Relaxed structures from a DFT study of an interstitial O2 molecule in amorphous In-Zn oxide (In:Zn = 5:1)

They can include metastable forms and reference structures, such as a clean host or a free molecule. Learned potentials proposed many of the starting structures, and made any amorphous part.

A periodic cell (In60O104Zn12, charge -2), relaxed in HSE06:
176
Lattice="13.3101 0 0 0 13.3101 0 0 0 13.3101" pbc="T T T"
O 12.472 5.427 0.129
O 4.418 7.227 0.063
O 12.117 12.731 0.093
O 2 4.817 0.227
In 2.55 8.625 0.348
In 12.735 10.607 0.405
O 2.814 12.562 0.44
O 6.669 0.344 0.518
In 5.654 2.221 0.531
In 9.817 2.502 0.573
O 3.566 2.101 0.658
In 7.958 5.133 0.803
Zn 11.138 6.712 0.807
In 5.78 8.704 0.817
O 7.964 8.827 0.781
O 9.681 12.026 0.946
O 0.31 1.807 0.955
In 0.136 3.869 1.025
In 3.679 5.553 1.193
O 7.672 3.124 1.354
O 1.12 9.95 1.393
In 2.09 0.936 1.479
O 4.004 9.573 1.569
In 9.517 10.117 1.651
O 9.488 6.084 1.879
In 8.063 13.054 1.884
O 11.226 3.426 1.998
In 11.389 12.897 2.038
O 6.675 6.161 2.051
In 2.982 11.305 2.078
O 9.833 1.068 2.171
O 2.584 7.302 2.196
O 11.879 10.877 2.378
O 5.393 1.955 2.732
O 12.031 6.765 2.653
In 8.06 7.628 2.746
O 7.787 11.157 2.652
O 1.286 12.495 2.672
O 0.878 4.663 2.817
O 4.223 4.878 3.032
O 6.096 8.688 2.952
O 9.742 8.754 3.13
In 0.795 6.736 3.152
In 10.777 5.033 3.281
O 2.104 1.934 3.409
In 7.473 2.753 3.387
O 4.586 11.905 3.383
In 3.891 8.47 3.547
In 0.352 10.439 3.458
O 7.523 0.715 3.742
O 12.153 0.47 3.753
In 10.891 2.149 3.81
In 3.911 3.01 3.756
In 5.999 5.673 3.945
O 2.417 10.078 3.854
In 6.348 10.602 4.005
In 5.379 0.332 4.116
O 9.263 3.541 4.168
In 11.27 8.035 4.329
O 13.286 8.542 4.307
In 0.83 0.142 4.438
In 0.838 3.443 4.47
O 12.111 3.797 4.645
O 6.267 3.788 4.7
O 7.604 6.892 4.704
O 1.809 6.532 4.972
O 4.717 6.952 4.961
O 9.683 11.815 5.049
O 10.672 6.112 5.08
O 4.752 9.646 5.166
O 13.155 11.619 5.241
O 6.37 12.347 5.428
O 2.608 13.057 5.406
O 10.144 1.173 5.534
O 4.59 1.75 5.486
O 2.7 3.704 5.515
In 3.361 11.167 5.463
In 8.313 0.033 5.64
O 0.586 1.783 5.822
Zn 6.193 8.1 5.805
In 11.386 12.678 5.839
O 7.202 9.821 5.912
O 10.082 8.57 5.993
In 3.447 5.603 6.075
Zn 9.274 3.041 6.179
Zn 11.807 4.994 6.337
In 8.955 6.648 6.334
In 1.432 8.064 6.254
In 2.648 1.589 6.409
In 9.164 10.389 6.437
O 7.738 1.838 6.679
In 5.937 2.912 6.667
O 1.977 10.043 6.671
Zn 13.275 10.525 7.004
O 8.217 4.737 7.147
O 10.885 3.457 7.231
O 5.081 4.723 7.199
O 12.941 8.407 7.197
In 6.214 11.189 7.261
Zn 12.369 2.016 7.356
O 2.908 7.023 7.423
O 7.146 7.375 7.439
O 11.302 10.832 7.447
O 4.266 11.816 7.487
O 8.162 12.089 7.487
O 13.183 5.359 7.623
O 11.917 0.175 7.656
O 10.414 6.587 7.944
In 10.954 8.702 7.996
O 2.846 1.051 8.31
In 6.563 5.591 8.471
O 9.059 9.549 8.46
In 2.609 10.838 8.535
Zn 7.734 1.403 8.645
O 5.778 1.776 8.581
O 0.309 2.5 8.737
In 9.751 4.661 8.672
O 0.548 11.138 8.848
In 13.17 6.999 8.852
Zn 12.957 4.163 9.22
In 7.337 8.485 9.231
In 12.044 12.11 9.238
In 4.443 0.238 9.347
In 3.553 7.509 9.324
O 3.998 9.502 9.275
O 6.628 10.447 9.261
O 1.51 8.098 9.447
O 8.653 2.91 9.629
In 8.593 11.45 9.558
O 5.695 7.191 9.803
O 8.597 0.239 9.893
In 1.783 1.812 9.929
O 8.345 5.704 9.88
O 12.016 8.521 9.883
O 11.109 3.84 10.033
O 5.869 4.512 10.164
O 3.213 12.015 10.18
Zn 5.248 2.75 10.282
O 13.087 5.689 10.508
O 10.607 11.048 10.478
In 10.174 1.867 10.644
O 11.549 0.3 10.741
O 5.752 12.647 10.677
O 3.691 1.878 10.818
In 4.877 10.652 10.796
O 3.224 6.132 10.852
O 8.56 8.629 11.002
In 0.912 9.221 10.975
O 1.601 3.581 11.217
In 7.692 4.013 11.168
O 1.151 0.448 11.347
In 10.653 8.922 11.35
Zn 8.67 6.749 11.529
In 5.142 5.974 11.664
In 7.291 0.234 11.781
O 6.553 2.3 11.824
In 11.415 4.812 11.814
In 1.367 5.835 11.827
O 0.155 10.909 11.799
O 8.319 11.59 11.76
O 0.319 3.293 11.855
In 2.046 11.989 11.928
O 2.799 9.963 11.95
O 10.5 6.865 12.196
In 10.298 12.374 12.181
O 5.863 9.701 12.31
Zn 7.761 9.857 12.341
O 9.249 0.974 12.436
In 12.866 1.198 12.355
O 11.335 2.606 12.437
O 7.14 5.902 12.377
Zn 3.149 3.212 12.464
O 1.024 7.785 12.52
O 9.254 4.199 12.628
O 4.782 4.322 13.076
O 10.932 9.628 13.273
